Relaxed point defects in RbThZrP3 (P21/m)

Each is one defect in a periodic cell, named by the atoms that it adds and removes. Nearby atoms may have rearranged, and its site needn't be the most stable one. Unless it was free, the lattice is the bulk crystal's, which may come from another functional.

P in place of one Th atom (P25Rb8Th7Zr8, charge -1), loosely relaxed in r2SCAN:
48
Lattice="7.0214 -8.1233 0.0223 7.0214 8.1233 0.0223 -0.0227 0 11.1522" pbc="T T T"
Rb 5.246 -3.046 0.044
Rb 5.228 1.017 0.077
Rb 12.266 0.994 0.066
Rb 5.232 5.056 0.077
P 7.807 -7.146 2.488
P 7.808 -3.029 2.49
P 3.904 -1.087 2.581
P 10.925 -0.965 2.605
P 7.606 1.263 2.603
P 11.002 3.035 2.577
P 7.606 4.809 2.616
P 4.322 3.032 2.747
P 6.491 3.031 3.423
Th 6.492 -5.086 3.875
Zr 2.945 -3.141 3.905
Th 6.39 -0.995 3.896
Zr 2.983 0.961 3.929
Zr 9.971 1.09 3.926
Th 6.389 7.074 3.895
Zr 10.006 -3.014 3.952
P 8.903 -5.085 5.561
P 5.168 -3.061 5.599
P 1.847 -1.047 5.551
P 8.869 -1.003 5.573
P 5.063 0.932 5.617
P 12.186 1.01 5.623
P 9.031 3.034 5.59
P 5.063 5.144 5.622
Th 7.568 1.059 7.187
Th 7.568 5.01 7.184
Th 7.594 -7.126 7.308
Th 7.594 -3.048 7.311
Zr 4.067 -1.018 7.301
Zr 11.089 -1.029 7.326
Zr 4.077 3.041 7.27
Zr 11.103 3.038 7.331
P 3.016 -3.066 8.567
P 10.062 -3.057 8.626
P 3.041 1.009 8.601
P 10.036 1.019 8.591
P 6.303 -5.086 8.723
P 6.279 -0.988 8.676
P 6.24 3.037 8.668
P 6.28 7.064 8.676
Rb 1.727 -1.114 11.096
Rb 8.747 -0.938 11.117
Rb 8.764 3.044 11.095
Rb 8.895 -5.085 11.156

P in place of one Th atom (P25Rb8Th7Zr8, charge -3), relaxed in r2SCAN:
48
Lattice="7.0214 -8.1233 0.0223 7.0214 8.1233 0.0223 -0.0227 0 11.1522" pbc="T T T"
Rb 5.247 -3.055 0.053
Rb 5.232 1.011 0.084
Rb 12.268 1.002 0.075
Rb 5.234 5.059 0.085
P 7.807 -7.149 2.481
P 7.806 -3.023 2.484
P 3.939 -1.098 2.545
P 11.023 3.034 2.546
P 10.96 -0.956 2.569
P 7.606 1.246 2.594
P 7.605 4.824 2.607
P 4.319 3.03 2.686
P 6.461 3.031 3.357
Th 6.464 -5.086 3.868
Th 6.363 -1.001 3.897
Th 6.362 7.08 3.897
Zr 2.928 -3.136 3.957
Zr 9.974 -2.991 3.992
Zr 2.949 0.939 3.97
Zr 9.953 1.092 3.977
P 8.907 -5.086 5.544
P 1.862 -1.059 5.523
P 8.882 -0.994 5.546
P 5.161 -3.064 5.625
P 5.055 0.949 5.641
P 12.178 1.016 5.648
P 9.033 3.035 5.581
P 5.056 5.13 5.642
Th 7.592 1.056 7.176
Th 7.591 5.015 7.172
Th 7.623 -7.132 7.286
Th 7.623 -3.042 7.289
Zr 4.084 -1.027 7.291
Zr 11.106 -1.023 7.316
Zr 4.087 3.037 7.258
Zr 11.109 3.038 7.323
P 2.994 -3.064 8.604
P 3.029 1.002 8.631
P 10.018 1.018 8.628
P 6.306 -5.087 8.716
P 10.051 -3.049 8.653
P 6.278 -0.996 8.681
P 6.245 3.037 8.669
P 6.28 7.071 8.68
Rb 1.735 -1.103 11.095
Rb 8.753 -0.947 11.118
Rb 8.769 3.042 11.11
Rb 8.892 -5.084 11.153

P in place of one Th atom (P25Rb8Th7Zr8, charge -2, atomic moments summing to 0.5 μB), loosely relaxed in r2SCAN:
48
Lattice="7.0214 -8.1233 0.0223 7.0214 8.1233 0.0223 -0.0227 0 11.1522" pbc="T T T"
Rb 5.244 -3.051 0.05
Rb 5.229 1.014 0.081
Rb 12.265 0.999 0.071
Rb 5.233 5.058 0.081
P 7.804 -7.147 2.483
P 7.804 -3.026 2.487
P 3.925 -1.094 2.561
P 10.946 -0.959 2.584
P 7.605 1.254 2.597
P 11.014 3.036 2.564
P 7.603 4.815 2.61
P 4.32 3.031 2.715
P 6.472 3.031 3.385
Th 6.479 -5.087 3.871
Zr 2.935 -3.138 3.935
Th 6.377 -0.997 3.895
Th 6.376 7.076 3.894
Zr 9.986 -2.997 3.972
Zr 2.961 0.944 3.95
Zr 9.959 1.092 3.954
P 1.856 -1.052 5.538
P 8.908 -5.086 5.55
P 5.163 -3.063 5.612
P 8.878 -1 5.56
P 5.057 0.938 5.631
P 12.182 1.014 5.637
P 9.034 3.035 5.585
P 5.059 5.139 5.632
Th 7.578 1.059 7.179
Th 7.578 5.011 7.176
Th 7.607 -7.126 7.295
Th 7.607 -3.048 7.297
Zr 4.078 -1.021 7.301
Zr 11.1 -1.028 7.325
Zr 4.084 3.038 7.264
Zr 11.105 3.038 7.331
P 3.005 -3.064 8.584
P 10.056 -3.054 8.638
P 3.034 1.006 8.615
P 10.027 1.018 8.608
P 6.305 -5.086 8.72
P 6.283 -0.993 8.679
P 6.244 3.037 8.669
P 6.284 7.068 8.678
Rb 1.733 -1.108 11.097
Rb 8.752 -0.943 11.119
Rb 8.769 3.042 11.104
Rb 8.893 -5.084 11.154

P in place of one Zr atom (P25Rb8Th8Zr7, charge +1), relaxed in r2SCAN:
48
Lattice="7.0214 -8.1233 0.0223 7.0214 8.1233 0.0223 -0.0227 0 11.1522" pbc="T T T"
Rb 5.31 1.021 0.023
Rb 5.216 -3.041 0.08
Rb 12.262 1.016 0.079
Rb 5.212 5.071 0.086
P 7.805 -7.107 2.419
P 7.739 -2.993 2.512
P 7.759 1.015 2.506
P 7.737 5.023 2.511
P 10.98 -1.047 2.625
P 3.836 -0.831 2.574
P 3.833 2.856 2.593
P 10.978 3.074 2.626
P 2.845 1.014 2.679
Zr 9.965 1.014 3.882
Th 6.413 -4.979 3.962
Zr 2.82 -3.121 3.967
Zr 9.839 -2.971 3.996
Th 6.423 -0.953 3.965
Th 6.428 2.986 3.969
Th 6.415 7.015 3.96
P 8.824 -4.92 5.615
P 5.107 -3.003 5.603
P 1.803 -1.173 5.59
P 8.892 -0.998 5.597
P 12.178 1.016 5.587
P 8.893 3.026 5.599
P 5.11 5.039 5.602
P 5.26 1.014 5.683
Th 7.654 -7.109 7.23
Zr 4.079 -1.012 7.295
Zr 11.12 -1.007 7.342
Zr 4.079 3.049 7.296
Zr 11.12 3.042 7.343
Th 7.605 -3.018 7.388
Th 7.603 1.015 7.392
Th 7.608 5.05 7.386
P 3.097 -3.072 8.598
P 10.118 -3.017 8.621
P 3.064 1.018 8.566
P 10.135 1.017 8.612
P 6.284 -5.106 8.687
P 6.227 -1.005 8.75
P 6.229 3.041 8.748
P 6.284 7.138 8.687
Rb 8.762 -5.004 11.027
Rb 1.735 -1.089 11.002
Rb 8.807 -0.999 11.139
Rb 8.81 3.029 11.138

P in place of one Zr atom (P25Rb8Th8Zr7, charge +3), loosely relaxed in r2SCAN:
48
Lattice="7.0214 -8.1233 0.0223 7.0214 8.1233 0.0223 -0.0227 0 11.1522" pbc="T T T"
P 7.858 -3.021 2.446
P 3.852 -0.979 2.548
P 10.97 -0.981 2.547
P 0.924 0.989 2.468
P 7.709 1.068 2.452
P 11.012 3.056 2.507
P 7.699 5.026 2.47
P 2.541 0.293 3.661
Zr 2.897 -3.174 3.806
Th 6.426 -1.005 3.848
Zr 9.927 1.07 3.812
Th 6.432 -4.991 3.862
Th 6.475 3.046 3.945
Th 6.379 7.102 3.858
Zr 9.825 -2.704 4.049
P 3.626 2.187 4.515
P 1.952 -0.968 5.424
P 8.897 -4.905 5.496
P 5.127 -3.034 5.546
P 12.173 1.066 5.545
P 8.879 3.05 5.503
P 5.113 5.125 5.531
P 8.897 -0.916 5.564
P 5.279 0.9 5.618
Zr 4.088 3.053 7.159
Zr 11.135 3.077 7.249
Th 7.579 -7.062 7.288
Th 7.601 -2.988 7.325
Zr 4.144 -1.02 7.281
Zr 11.11 -0.968 7.302
Th 7.579 1.088 7.322
Th 7.561 5.059 7.269
P 3.047 -3.024 8.474
P 3.067 1.053 8.476
P 10.108 1.056 8.535
P 10.119 -3.011 8.551
P 6.31 7.139 8.627
P 6.273 -5.037 8.653
P 6.291 -0.976 8.717
P 6.263 3.131 8.697
Rb 8.838 -5.037 11.026
Rb 1.761 -1.073 10.991
Rb 8.813 -0.949 11.073
Rb 8.805 3.065 11.054
Rb 5.208 5.168 11.134
Rb 5.191 -3.004 11.166
Rb 12.268 1.03 11.166
Rb 5.159 1.081 11.163

P in place of one Zr atom (P25Rb8Th8Zr7, charge -1), loosely relaxed in r2SCAN:
48
Lattice="7.0214 -8.1233 0.0223 7.0214 8.1233 0.0223 -0.0227 0 11.1522" pbc="T T T"
Rb 5.218 -3.033 0.077
Rb 5.206 1.018 0.091
Rb 12.289 1.014 0.076
Rb 5.22 5.068 0.076
P 7.798 -7.11 2.414
P 7.714 -3.001 2.485
P 7.748 1.015 2.486
P 7.713 5.032 2.485
P 10.982 -1.03 2.592
P 3.823 -0.878 2.626
P 3.824 2.908 2.625
P 10.982 3.062 2.593
P 2.778 1.017 3.35
Th 6.427 -5.032 3.902
Zr 2.86 -3.05 3.902
Zr 9.88 -3.042 3.922
Th 6.375 -0.965 3.922
Zr 9.945 1.014 3.879
Th 6.376 3 3.924
Th 6.428 7.065 3.903
P 8.841 -4.941 5.583
P 5.123 -3.032 5.6
P 1.821 -1.151 5.561
P 8.894 -1.002 5.573
P 12.162 1.016 5.594
P 8.892 3.032 5.575
P 5.123 5.065 5.601
P 5.238 1.016 5.678
Th 7.671 -7.11 7.183
Th 7.612 -3.025 7.331
Zr 4.098 -1.02 7.291
Zr 11.125 -1.006 7.325
Th 7.621 1.013 7.344
Zr 11.125 3.04 7.326
Zr 4.097 3.055 7.291
Th 7.613 5.057 7.33
P 3.083 -3.067 8.595
P 10.105 -3.023 8.617
P 3.066 1.017 8.552
P 10.13 1.016 8.62
P 6.302 -5.11 8.669
P 6.249 -1.005 8.739
P 6.25 3.038 8.737
P 6.301 7.143 8.668
Rb 8.79 -5.051 11.085
Rb 1.771 -1.042 11.064
Rb 8.806 -1.003 11.134
Rb 8.806 3.031 11.135

Rb in place of one P atom (P23Rb9Th8Zr8, charge +4), loosely relaxed in r2SCAN:
48
Lattice="7.0214 -8.1233 0.0223 7.0214 8.1233 0.0223 -0.0227 0 11.1522" pbc="T T T"
Rb 5.235 -3.063 0.053
Rb 12.256 1.033 0.076
Rb 3.696 3.044 2.016
P 7.934 -3.016 2.542
P 0.914 0.983 2.52
P 7.723 1.069 2.496
P 7.724 5.022 2.495
P 3.928 -1.001 2.566
P 10.951 -1.034 2.585
P 11.04 3.045 2.575
Zr 2.973 -3.097 3.816
Zr 9.993 1.064 3.839
Th 6.526 -5.075 3.864
Th 6.392 -0.987 3.856
Th 6.391 7.08 3.857
Th 6.704 3.048 4.091
Zr 9.837 -2.645 4.219
Zr 2.814 0.613 4.198
P 9.053 -5.074 5.451
P 5.143 -3.063 5.561
P 1.833 -1.156 5.613
P 8.856 -0.873 5.632
P 5.13 1.032 5.557
P 12.165 1.032 5.583
P 8.967 3.046 5.575
P 5.13 5.059 5.561
Th 7.585 -7.095 7.29
Th 7.584 -3.058 7.288
Zr 4.082 -1.063 7.315
Zr 11.105 -0.966 7.336
Zr 4.068 3.048 7.311
Zr 11.125 3.049 7.27
Th 7.56 1.065 7.394
Th 7.558 5.026 7.394
P 6.237 -5.076 8.625
P 3.06 -3.062 8.551
P 10.074 -3.032 8.588
P 6.281 -1.054 8.648
P 3.052 1.003 8.567
P 10.083 1.032 8.572
P 6.282 7.148 8.648
P 6.216 3.045 8.79
Rb 8.468 -5.074 10.84
Rb 1.785 -1.05 11.087
Rb 8.806 -0.981 11.109
Rb 5.316 0.786 11.079
Rb 8.827 3.044 11.126
Rb 5.318 5.302 11.08

Rb in place of one Th atom (P24Rb9Th7Zr8, charge -3), loosely relaxed in r2SCAN:
48
Lattice="7.0214 -8.1233 0.0223 7.0214 8.1233 0.0223 -0.0227 0 11.1522" pbc="T T T"
Rb 5.192 -3.013 0.112
Rb 12.212 0.982 0.132
Rb 5.275 1.06 0.102
Rb 5.274 5.033 0.103
P 7.961 0.736 2.329
P 7.96 5.356 2.333
P 7.67 -7.091 2.514
P 7.67 -3.066 2.518
P 3.687 3.046 2.484
P 10.999 -1.118 2.588
P 3.978 -0.912 2.566
P 10.929 3.044 2.603
Rb 6.476 3.046 3.73
Zr 2.904 -2.98 3.822
Zr 9.923 0.945 3.846
Zr 2.909 1.081 3.849
Th 6.36 -5.078 3.922
Zr 9.933 -3.112 3.872
Th 6.431 -0.955 3.891
Th 6.429 7.054 3.89
P 8.861 -5.076 5.61
P 5.168 -3.014 5.629
P 1.865 -1.025 5.572
P 8.889 -1.008 5.594
P 9.035 3.046 5.641
P 5.054 0.944 5.682
P 12.186 0.983 5.652
P 5.056 5.148 5.682
Th 7.603 1.049 7.225
Th 7.605 5.041 7.225
Th 7.586 -7.121 7.311
Th 7.587 -3.035 7.315
Zr 4.084 -0.978 7.336
Zr 4.101 3.046 7.266
Zr 11.108 -1.054 7.359
Zr 11.086 3.046 7.374
P 10.061 -3.076 8.645
P 3.032 -3.038 8.614
P 3.039 1.047 8.623
P 10.053 1.007 8.637
P 6.279 -5.076 8.745
P 6.289 -0.978 8.727
P 6.269 3.048 8.683
P 6.29 7.073 8.726
Rb 8.689 -5.078 11.116
Rb 8.842 -1.161 11.084
Rb 1.82 -0.873 11.061
Rb 8.773 3.047 11.154

Th in place of one P atom (P23Rb8Th9Zr8, charge +3), loosely relaxed in r2SCAN:
48
Lattice="7.0214 -8.1233 0.0223 7.0214 8.1233 0.0223 -0.0227 0 11.1522" pbc="T T T"
Rb 5.288 -3.101 0.033
Rb 5.146 1.039 0.117
Rb 12.311 1.072 0.056
Rb 9.084 3.045 0.073
Rb 5.145 5.05 0.118
P 3.986 -1.201 2.414
P 11.006 -0.826 2.432
P 7.758 -7.123 2.493
P 7.758 -3.037 2.506
P 7.702 1.058 2.494
P 7.705 5.034 2.494
P 10.974 3.046 2.583
P 3.608 3.047 3.011
Zr 9.966 -2.607 3.732
Zr 2.939 0.582 3.709
Th 6.326 -5.08 3.859
Zr 2.851 -3.136 3.889
Th 6.416 -1.015 3.858
Zr 9.872 1.106 3.913
Th 6.335 3.049 3.89
Th 6.416 7.112 3.859
P 1.853 -1.029 5.509
P 8.872 -0.997 5.531
P 8.871 3.046 5.548
P 5.084 -3.021 5.584
P 12.105 0.993 5.611
P 5.052 1.089 5.661
P 5.063 5.014 5.655
Th 9.614 -5.076 5.834
Zr 11.071 -1.065 7.235
Zr 4.041 -0.962 7.213
Th 7.383 -7.248 7.334
Th 7.387 -2.91 7.32
Th 7.745 1.02 7.285
Zr 11.124 3.046 7.298
Th 7.743 5.071 7.281
Zr 4.801 3.046 7.736
P 10.017 -3.321 8.318
P 2.997 1.291 8.304
P 3.132 -3.005 8.559
P 10.153 0.978 8.586
P 6.283 -5.075 8.659
P 6.184 -0.929 8.693
P 6.18 7.013 8.701
P 6.795 3.048 9.071
Rb 1.719 -1.071 11.045
Rb 8.804 -5.075 11.117
Rb 8.738 -0.967 11.066

Th in place of one P atom (P23Rb8Th9Zr8, charge +5), loosely relaxed in r2SCAN:
48
Lattice="7.0214 -8.1233 0.0223 7.0214 8.1233 0.0223 -0.0227 0 11.1522" pbc="T T T"
Rb 5.275 -3.077 0.06
Rb 12.294 1.05 0.083
Th 2.805 3.042 2.384
P 8.007 -3.141 2.495
P 7.744 1.04 2.461
P 0.983 1.1 2.486
P 7.746 5.055 2.463
P 3.961 -0.992 2.597
P 10.987 -1.037 2.616
P 11.003 3.046 2.557
Zr 2.944 -3.088 3.824
Zr 9.965 1.056 3.848
Th 6.451 -0.983 3.86
Th 6.455 7.083 3.866
Th 6.341 -5.076 3.95
Th 6.651 3.049 3.987
Zr 9.983 -2.594 4.349
Zr 2.946 0.562 4.332
P 9.195 -5.075 5.228
P 5.141 -3.046 5.559
P 1.824 -1.215 5.633
P 8.848 -0.821 5.647
P 5.219 1.006 5.575
P 12.161 1.018 5.582
P 8.898 3.046 5.558
P 5.222 5.087 5.582
Zr 4.124 3.05 7.245
Th 7.583 -7.144 7.26
Th 7.587 -3.012 7.256
Zr 4.103 -1.098 7.33
Zr 11.106 3.05 7.266
Zr 11.125 -0.935 7.352
Th 7.578 1.056 7.422
Th 7.576 5.034 7.426
P 10.09 -3.041 8.496
P 3.07 1.011 8.468
P 6.258 -5.075 8.554
P 3.096 -3.08 8.574
P 10.118 1.05 8.592
P 6.285 -1.064 8.68
P 6.282 7.155 8.685
P 6.188 3.044 8.785
Rb 8.576 -5.075 10.586
Rb 1.824 -1.028 11.078
Rb 8.85 -0.999 11.097
Rb 5.249 0.859 11.125
Rb 8.812 3.044 11.116
Rb 5.252 5.226 11.131

Th in place of one P atom (P23Rb8Th9Zr8, charge +7), loosely relaxed in r2SCAN:
48
Lattice="7.0214 -8.1233 0.0223 7.0214 8.1233 0.0223 -0.0227 0 11.1522" pbc="T T T"
Rb 5.257 -3.082 0.034
Rb 12.277 1.051 0.055
P 8.021 -3.127 2.475
P 7.757 1.031 2.467
P 0.998 1.094 2.455
P 10.991 3.045 2.529
P 7.757 5.061 2.466
P 10.968 -1.051 2.609
P 3.946 -0.99 2.586
Th 2.755 3.047 2.57
Zr 2.933 -3.115 3.815
Th 6.422 -0.968 3.844
Zr 9.954 1.081 3.839
Th 6.422 7.058 3.846
Th 6.296 -5.072 3.938
Th 6.644 3.049 3.962
Zr 2.956 0.475 4.342
Zr 9.981 -2.508 4.368
P 9.17 -5.078 5.298
P 5.171 -3.042 5.55
P 8.898 3.045 5.543
P 1.85 -1.243 5.639
P 5.213 1.003 5.564
P 12.194 1.015 5.57
P 5.214 5.087 5.569
P 8.87 -0.785 5.658
Th 7.589 -7.133 7.3
Th 7.586 -3.016 7.298
Zr 4.13 -1.095 7.327
Zr 11.154 -0.934 7.347
Zr 4.131 3.049 7.266
Zr 11.115 3.049 7.251
Th 7.561 1.086 7.452
Th 7.562 5.004 7.45
P 3.097 -3.077 8.536
P 10.118 -3.029 8.479
P 3.098 1 8.457
P 6.25 -5.074 8.562
P 10.119 1.047 8.554
P 6.295 -1.063 8.689
P 6.297 7.156 8.683
P 6.184 3.046 8.811
Rb 8.592 -5.076 10.584
Rb 1.83 -1.056 11.043
Rb 8.857 -0.974 11.065
Rb 5.245 0.871 11.133
Rb 8.805 3.044 11.099
Rb 5.25 5.219 11.132

Th in place of one P atom (P23Rb8Th9Zr8, charge -1), loosely relaxed in r2SCAN:
48
Lattice="7.0214 -8.1233 0.0223 7.0214 8.1233 0.0223 -0.0227 0 11.1522" pbc="T T T"
Rb 5.27 -3.097 0.07
Rb 12.29 1.072 0.097
Th 2.875 3.026 2.323
P 7.922 -7.03 2.523
P 7.951 -3.132 2.519
P 7.707 1.033 2.471
P 7.704 5.061 2.479
P 4.014 -1.082 2.575
P 11.036 -0.936 2.601
P 11.002 3.049 2.567
Th 6.374 -5.076 3.917
Zr 2.904 -3.091 3.906
Th 6.488 -1.05 3.914
Zr 9.925 1.063 3.93
Th 6.484 7.145 3.93
Th 6.541 3.046 4.01
Zr 2.977 0.601 4.244
Zr 10 -2.631 4.265
P 9.074 -5.082 5.401
P 5.103 -3.064 5.613
P 1.862 -1.162 5.639
P 12.118 1.041 5.641
P 8.869 3.052 5.59
P 8.876 -0.865 5.657
P 5.197 0.96 5.668
P 5.191 5.124 5.658
Th 7.648 -7.105 7.196
Th 7.645 -3.045 7.2
Zr 4.123 -1.074 7.305
Zr 11.146 -0.935 7.34
Zr 4.127 3.052 7.292
Zr 11.096 3.054 7.291
Th 7.581 1.031 7.376
Th 7.59 5.072 7.375
P 6.247 -5.073 8.558
P 3.058 -3.07 8.647
P 10.068 -3.03 8.594
P 3.043 1.003 8.573
P 6.315 -1.09 8.729
P 10.074 1.048 8.669
P 6.306 7.187 8.728
P 6.228 3.053 8.813
Rb 8.476 -5.077 10.603
Rb 1.829 -1 11.119
Rb 8.854 -1.027 11.138
Rb 5.265 0.851 11.142
Rb 8.795 3.053 11.145
Rb 5.259 5.246 11.15

Th in place of one P atom (P23Rb8Th9Zr8, charge +6, atomic moments summing to 0.6 μB), loosely relaxed in r2SCAN:
48
Lattice="7.0214 -8.1233 0.0223 7.0214 8.1233 0.0223 -0.0227 0 11.1522" pbc="T T T"
Rb 5.262 -3.079 0.046
Rb 12.281 1.049 0.067
Th 2.775 3.048 2.439
P 8.009 -3.123 2.489
P 7.749 1.034 2.469
P 0.987 1.089 2.471
P 7.749 5.058 2.47
P 10.983 -1.056 2.609
P 3.958 -0.979 2.589
P 11.002 3.045 2.555
Zr 2.938 -3.092 3.816
Zr 9.959 1.059 3.839
Th 6.335 -5.074 3.943
Th 6.434 -0.977 3.861
Th 6.437 7.073 3.864
Th 6.642 3.048 3.979
Zr 2.957 0.533 4.335
Zr 9.987 -2.564 4.358
P 9.181 -5.076 5.277
P 8.905 3.045 5.54
P 5.155 -3.051 5.551
P 1.834 -1.217 5.639
P 5.215 1.005 5.579
P 12.177 1.023 5.572
P 5.218 5.086 5.584
P 8.856 -0.814 5.657
Th 7.586 -7.137 7.278
Th 7.587 -3.016 7.275
Zr 4.12 -1.087 7.331
Zr 4.125 3.049 7.272
Zr 11.102 3.049 7.259
Zr 11.142 -0.945 7.352
Th 7.573 1.082 7.432
Th 7.574 5.009 7.433
P 10.099 -3.034 8.502
P 3.078 1.003 8.476
P 6.244 -5.075 8.552
P 3.097 -3.074 8.551
P 10.119 1.044 8.569
P 6.297 -1.057 8.68
P 6.297 7.149 8.679
P 6.193 3.046 8.799
Rb 8.548 -5.079 10.568
Rb 1.827 -1.051 11.06
Rb 8.853 -0.979 11.081
Rb 5.258 0.865 11.126
Rb 8.815 3.044 11.109
Rb 5.263 5.223 11.127

Th in place of one P atom (P23Rb8Th9Zr8, charge -2, atomic moments summing to 0.4 μB), relaxed in r2SCAN:
48
Lattice="7.0214 -8.1233 0.0223 7.0214 8.1233 0.0223 -0.0227 0 11.1522" pbc="T T T"
Rb 5.296 0.886 0.018
Rb 5.286 5.21 0.027
Rb 5.273 -3.094 0.063
Rb 12.293 1.071 0.088
Th 2.857 3.027 2.414
P 7.919 -7.069 2.52
P 7.948 -3.093 2.512
P 7.728 1.026 2.479
P 7.728 5.072 2.482
P 4.016 -1.093 2.576
P 11.042 -0.92 2.599
P 11.031 3.051 2.567
Th 6.418 -5.077 3.93
Zr 2.904 -3.116 3.92
Th 6.487 -1.048 3.92
Zr 9.92 1.095 3.945
Th 6.483 7.144 3.935
Th 6.485 3.054 3.954
Zr 9.989 -2.576 4.259
Zr 2.968 0.55 4.25
P 9.077 -5.081 5.373
P 5.107 -3.07 5.615
P 12.121 1.048 5.644
P 8.864 3.051 5.57
P 1.857 -1.186 5.65
P 8.881 -0.841 5.674
P 5.172 0.967 5.654
P 5.162 5.124 5.656
Th 7.656 -7.116 7.203
Th 7.658 -3.036 7.196
Zr 4.123 -1.09 7.3
Zr 11.144 -0.939 7.324
Th 7.566 1.045 7.349
Zr 11.098 3.049 7.277
Zr 4.118 3.055 7.279
Th 7.568 5.055 7.346
P 6.264 -5.072 8.552
P 3.038 -3.076 8.642
P 10.071 -3.037 8.607
P 3.049 1.004 8.581
P 6.313 -1.082 8.724
P 10.056 1.057 8.662
P 6.308 7.178 8.729
P 6.22 3.051 8.807
Rb 8.516 -5.084 10.618
Rb 1.836 -1.012 11.113
Rb 8.861 -1.015 11.131
Rb 8.794 3.054 11.149

Th in place of one Rb atom (P24Rb7Th9Zr8, charge +3), relaxed in r2SCAN:
48
Lattice="7.0214 -8.1233 0.0223 7.0214 8.1233 0.0223 -0.0227 0 11.1522" pbc="T T T"
Rb 5.365 0.96 0.041
Rb 5.363 5.129 0.041
Rb 5.109 -2.972 0.05
Rb 12.131 0.939 0.072
Th 8.812 -5.079 0.549
P 7.795 -6.997 2.255
P 7.795 -3.163 2.255
P 3.872 3.043 2.379
P 7.746 0.99 2.499
P 7.746 5.095 2.497
P 3.929 -0.998 2.603
P 10.954 -1.043 2.625
P 10.949 3.043 2.618
Th 6.45 3.045 3.845
Th 6.359 -5.077 3.939
Zr 2.91 -3.045 3.854
Zr 9.968 -3.016 3.935
Th 6.409 -1.034 3.87
Zr 2.947 0.985 3.912
Zr 9.932 1.008 3.877
Th 6.414 7.123 3.868
P 8.872 -1.084 5.544
P 1.851 -0.954 5.523
P 5.098 1.036 5.545
P 5.098 5.051 5.546
P 8.877 -5.082 5.578
P 5.154 -3.055 5.605
P 12.174 1.02 5.625
P 8.897 3.043 5.562
Th 7.617 1.018 7.249
Th 7.618 5.068 7.249
Zr 11.1 -1.08 7.345
Zr 4.078 -0.951 7.326
Th 7.6 -7.099 7.375
Th 7.6 -3.061 7.374
Zr 4.074 3.046 7.361
Zr 11.145 3.045 7.359
P 3.085 -3.027 8.51
P 10.106 0.993 8.532
P 6.251 -0.977 8.653
P 3.027 1.079 8.746
P 6.29 3.045 8.653
P 6.249 7.067 8.651
P 10.048 -3.114 8.767
P 6.332 -5.078 8.883
Rb 1.774 -1.146 11.052
Rb 8.8 -0.888 11.075
Rb 8.811 3.042 11.094

Zr in place of one P atom (P23Rb8Th8Zr9, charge +1), relaxed in r2SCAN:
48
Lattice="7.0214 -8.1233 0.0223 7.0214 8.1233 0.0223 -0.0227 0 11.1522" pbc="T T T"
Rb 5.293 -3.131 0.055
Rb 5.196 1.016 0.086
Rb 12.315 1.1 0.075
Rb 5.195 5.076 0.08
P 4.101 -1.215 2.47
P 11.125 -0.815 2.492
P 7.711 0.999 2.527
P 10.772 3.045 2.524
P 7.708 5.088 2.529
P 7.892 -6.956 2.702
P 7.885 -3.203 2.684
P 3.842 3.047 2.802
Zr 10.199 -2.656 3.843
Zr 3.182 0.623 3.837
Th 6.036 -5.075 3.907
Zr 2.857 -3.095 3.931
Th 6.519 -1.088 3.946
Th 6.379 3.044 3.948
Th 6.518 7.178 3.948
Zr 9.877 1.064 3.955
Zr 8.683 -5.079 4.384
P 1.929 -1.044 5.57
P 8.947 -0.996 5.584
P 5.18 0.943 5.631
P 8.878 3.045 5.609
P 5.178 5.141 5.621
P 5.03 -3.035 5.666
P 12.052 1.003 5.689
Th 7.535 -7.091 7.279
Th 7.53 -3.064 7.279
Zr 4.074 -1.039 7.326
Zr 11.09 -0.998 7.341
Th 7.588 1.015 7.334
Th 7.586 5.07 7.334
Zr 4.133 3.037 7.352
Zr 11.064 3.044 7.379
P 3.017 1.039 8.55
P 10.039 -3.081 8.566
P 3.042 -3.044 8.635
P 6.279 -5.079 8.706
P 6.288 -1.048 8.714
P 10.066 1.006 8.656
P 6.261 3.041 8.738
P 6.285 7.136 8.704
Rb 8.818 -5.082 11.109
Rb 8.777 -1.05 11.144
Rb 1.753 -0.987 11.126
Rb 8.706 3.042 11.115

Zr in place of one P atom (P23Rb8Th8Zr9, charge +3), loosely relaxed in r2SCAN:
48
Lattice="7.0214 -8.1233 0.0223 7.0214 8.1233 0.0223 -0.0227 0 11.1522" pbc="T T T"
Rb 5.291 -3.092 0.045
Rb 5.232 0.936 0.027
Rb 5.236 5.158 0.025
Rb 12.315 1.059 0.065
P 7.997 -3.123 2.506
P 7.73 1.024 2.456
P 0.977 1.093 2.484
P 7.729 5.066 2.455
Zr 9.542 -5.075 2.614
P 4.002 -1.077 2.586
P 11.024 -0.961 2.609
P 10.988 3.043 2.562
Zr 2.893 -3.106 3.833
Th 6.468 -1.009 3.889
Zr 9.914 1.074 3.857
Th 6.447 3.046 3.867
Th 6.471 7.103 3.887
Th 6.314 -5.074 3.976
Zr 10.019 -2.616 4.245
Zr 2.996 0.587 4.221
P 9.142 -5.08 5.272
P 8.844 3.046 5.543
P 5.132 -3.057 5.574
P 1.867 -1.156 5.637
P 5.219 0.974 5.594
P 12.154 1.028 5.593
P 5.219 5.117 5.595
P 8.887 -0.877 5.66
Th 7.619 -7.128 7.254
Th 7.616 -3.025 7.255
Zr 4.142 -1.068 7.329
Zr 11.164 -0.963 7.346
Zr 4.133 3.05 7.257
Zr 11.108 3.047 7.277
Th 7.596 1.064 7.364
Th 7.596 5.025 7.364
P 10.101 -3.046 8.522
P 3.081 1.018 8.499
P 6.286 -5.077 8.585
P 3.101 -3.062 8.567
P 10.123 1.033 8.588
P 6.322 -1.042 8.704
P 6.322 7.137 8.699
P 6.221 3.047 8.754
Rb 8.669 -5.077 10.676
Rb 1.837 -1.037 11.08
Rb 8.861 -0.991 11.102
Rb 8.802 3.044 11.099
